Relaxed surfaces of CaIr2SiAs (P4/nmm)

Miller indices refer to the conventional cell with roughly a = 4.3 Å, c = 9.7 Å. A slab's termination, or an adsorbate's site, needn't be the most stable one. Unless it was free, the lattice is the bulk crystal's, which may come from another functional.

A (101) slab (6 As, 6 Ca, 12 Ir and 6 Si atoms), relaxed in r2SCAN:
30
Lattice="4.2546 0 0 0 10.5018 0 0 0 26.718" pbc="T T F"
Ca 3.191 5.674 7.845
As 3.191 2.532 8.193
Ir 1.064 3.588 8.872
Ir 1.064 7.632 9.011
Si 3.191 8.631 9.114
Ir 3.191 0.459 9.688
Si 1.064 5.587 10.109
As 1.064 1.503 10.229
Ir 3.191 6.653 10.675
Ca 3.191 3.54 11.326
Ca 1.064 8.889 11.588
As 3.191 0.397 12.216
Ir 1.064 5.795 12.477
Ir 1.064 1.548 12.691
Si 3.191 6.923 13.028
Si 1.064 3.739 13.69
Ir 3.191 9.114 14.027
Ir 3.191 4.867 14.241
As 1.064 10.265 14.502
Ca 3.191 1.773 15.13
Ca 1.064 7.121 15.392
Ir 1.064 4.009 16.043
As 3.191 9.158 16.489
Si 3.191 5.075 16.609
Ir 1.064 10.203 17.03
Si 1.064 2.031 17.604
Ir 3.191 3.029 17.707
Ir 3.191 7.074 17.846
As 1.064 8.13 18.525
Ca 1.064 4.988 18.873

A (101) slab (6 As, 6 Ca, 12 Ir and 6 Si atoms), relaxed in r2SCAN with the first 10 atoms held:
30
Lattice="4.2546 0 0 0 10.5018 0 0 0 25.7312" pbc="T T F"
Ca 3.191 3.535 11.4
Ca 1.064 8.851 11.428
As 3.191 0.511 12.387
Ir 1.064 5.762 12.387
Ir 1.064 1.628 12.882
Si 3.191 6.864 12.875
Si 1.064 3.798 13.843
Ir 3.191 9.034 13.836
Ir 3.191 4.9 14.331
As 1.064 10.151 14.331
Ca 1.064 0.061 7.783
Ca 3.191 5.6 7.768
As 3.191 2.417 8.039
Ir 1.064 3.463 8.799
Ir 1.064 7.601 8.856
Si 3.191 8.623 8.979
Ir 3.191 0.478 9.839
Si 1.064 5.519 10.001
As 1.064 1.569 10.388
Ir 3.191 6.589 10.533
Ca 3.191 1.722 15.216
Ca 1.064 7.063 15.344
Ir 1.064 4.049 16.166
As 3.191 9.064 16.341
Si 3.191 5.064 16.754
Ir 1.064 10.153 16.849
Si 1.064 1.965 17.491
Ir 3.191 2.964 17.729
Ir 3.191 7.155 17.813
As 1.064 8.177 18.458

A (112) slab (10 As, 10 Ca, 20 Ir and 10 Si atoms), relaxed in r2SCAN:
50
Lattice="6.0169 0 0 0 11.3309 0 0 0 26.4862" pbc="T T F"
As 1.645 2.738 7.48
As 4.372 2.738 7.48
Si 0 10.13 7.895
Ca 3.008 5.714 7.98
Ca 3.008 11.116 8.009
Ir 0 4.297 8.245
Ir 0 1.074 8.518
Ir 1.464 8.409 8.55
Ir 4.553 8.409 8.55
Si 0 6.568 8.845
Ir 3.008 2.967 9.713
Si 3.008 8.445 10.303
As 1.531 1.122 10.45
As 4.486 1.122 10.45
Ir 1.507 6.547 10.79
Ir 4.509 6.547 10.79
Ca 0 3.723 10.876
Ca 0 9.455 10.88
Si 3.008 4.745 11.315
Ir 3.008 10.632 11.299
Ir 0 1.098 12.429
Si 0 6.801 12.651
Ca 3.008 2.081 13.149
Ir 1.518 4.941 13.243
Ir 4.499 4.941 13.243
As 1.496 10.606 13.243
As 4.521 10.606 13.243
Ca 3.008 7.8 13.337
Si 0 3.081 13.835
Ir 0 8.784 14.057
Si 3.008 5.136 15.172
Ir 3.008 10.58 15.187
Ca 0 0.427 15.606
Ca 0 6.158 15.61
Ir 1.507 3.335 15.697
Ir 4.509 3.335 15.697
As 1.531 8.76 16.036
As 4.486 8.76 16.036
Si 3.008 1.437 16.183
Ir 3.008 6.915 16.773
Si 0 3.313 17.641
Ir 1.464 1.473 17.936
Ir 4.553 1.473 17.936
Ir 0 8.808 17.968
Ir 0 5.585 18.241
Ca 3.008 4.168 18.507
Ca 3.008 10.097 18.478
Si 0 11.083 18.591
As 1.645 7.144 19.007
As 4.372 7.144 19.007

A (100) slab (6 As, 6 Ca, 12 Ir and 6 Si atoms), relaxed in r2SCAN:
30
Lattice="4.2546 0 0 0 9.6014 0 0 0 25.6564" pbc="T T F"
As 3.191 4.75 7.109
Ir 1.064 3.474 7.333
Ca 1.064 7.318 7.573
Si 1.064 1.121 7.678
Ir 3.191 0.142 7.952
As 1.064 4.681 9.416
Ir 3.191 5.903 9.391
Ca 3.191 2.478 9.648
Si 3.191 8.3 9.767
Ir 1.064 9.53 9.834
Ir 1.064 3.663 11.69
As 3.191 4.926 11.698
Si 1.064 1.253 11.807
Ca 1.064 7.086 11.8
Ir 3.191 9.589 11.81
Ir 1.064 0.012 13.847
Si 3.191 8.348 13.85
Ca 3.191 2.515 13.856
As 1.064 4.676 13.958
Ir 3.191 5.939 13.966
Ir 3.191 0.071 15.822
Si 1.064 1.301 15.889
Ca 1.064 7.124 16.009
As 3.191 4.921 16.241
Ir 1.064 3.698 16.266
Ir 1.064 9.459 17.704
Si 3.191 8.481 17.978
Ca 3.191 2.283 18.083
Ir 3.191 6.127 18.323
As 1.064 4.851 18.547

A (001) slab (8 As, 8 Ca, 16 Ir and 8 Si atoms), relaxed in r2SCAN:
40
Lattice="6.0169 0 0 0 6.0169 0 0 0 34.2228" pbc="T T F"
As 0.002 1.494 7.875
As 3.011 4.503 7.876
Ir 1.213 3.292 8.839
Ir 4.808 5.714 8.839
Ca 1.651 0.137 9.914
Ca 4.37 2.851 9.914
Si 1.475 3.023 11.093
Si 4.546 5.983 11.093
Ir 0.002 1.494 12.325
Ir 3.011 1.494 12.295
Ir 0.002 4.503 12.295
Ir 3.011 4.503 12.313
Si 4.525 3.015 13.508
Si 1.496 5.991 13.508
Ca 1.493 3.033 14.732
Ca 4.528 5.973 14.732
Ir 1.511 0.052 15.883
Ir 4.51 2.936 15.883
As 0.002 4.503 17.042
As 3.011 4.503 17.045
As 0.002 1.494 17.166
As 3.011 1.494 17.163
Ir 1.511 3.061 18.324
Ir 4.51 5.945 18.324
Ca 1.493 0.024 19.476
Ca 4.528 2.965 19.476
Si 4.525 0.007 20.699
Si 1.496 2.982 20.699
Ir 0.002 1.494 21.913
Ir 3.011 1.494 21.895
Ir 0.002 4.503 21.883
Ir 3.011 4.503 21.913
Si 1.475 0.015 23.114
Si 4.546 2.974 23.114
Ca 1.651 3.146 24.294
Ca 4.37 5.86 24.294
Ir 1.213 0.283 25.369
Ir 4.808 2.706 25.369
As 3.011 1.494 26.332
As 0.002 4.503 26.332

A (201) slab (10 As, 10 Ca, 20 Ir and 10 Si atoms), relaxed in r2SCAN:
50
Lattice="4.2546 0 0 0 19.6685 0 0 0 25.4046" pbc="T T F"
As 3.191 4.674 7.213
Ir 1.064 5.847 7.635
Ca 3.191 16.916 8.32
Si 1.064 8.08 8.393
Ir 3.191 8.942 8.873
Si 3.191 0.515 8.965
Ir 1.064 19.151 9.048
Ir 3.191 2.939 9.066
Ca 1.064 11.47 9.147
As 3.191 13.904 9.196
As 1.064 4.124 9.346
Ir 1.064 15.087 9.75
Ca 3.191 6.272 10.055
Si 1.064 17.329 10.508
Ir 1.064 8.743 10.736
Ir 3.191 18.52 10.838
Si 3.191 9.956 10.968
Ca 1.064 1.286 11.288
Ir 3.191 12.33 11.3
As 3.191 3.392 11.537
As 1.064 13.467 11.619
Ir 1.064 4.636 11.773
Ca 3.191 15.619 12.156
Si 1.064 6.983 12.334
Ir 3.191 8.217 12.627
Ir 1.064 18.065 12.778
Si 3.191 19.299 13.071
Ca 1.064 10.662 13.249
Ir 3.191 1.977 13.631
As 3.191 12.815 13.785
As 1.064 3.222 13.868
Ca 3.191 5.327 14.116
Ir 1.064 13.951 14.105
Si 1.064 16.326 14.437
Ir 1.064 7.762 14.567
Ir 3.191 17.538 14.669
Si 3.191 8.952 14.897
Ca 1.064 0.341 15.349
Ir 3.191 11.195 15.654
As 3.191 2.489 16.059
As 1.064 12.378 16.208
Ir 1.064 3.674 16.339
Ca 3.191 14.812 16.258
Si 1.064 6.098 16.439
Ir 3.191 7.131 16.357
Ir 1.064 17.34 16.531
Si 3.191 18.202 17.012
Ca 1.064 9.366 17.084
Ir 3.191 0.766 17.769
As 1.064 1.939 18.191
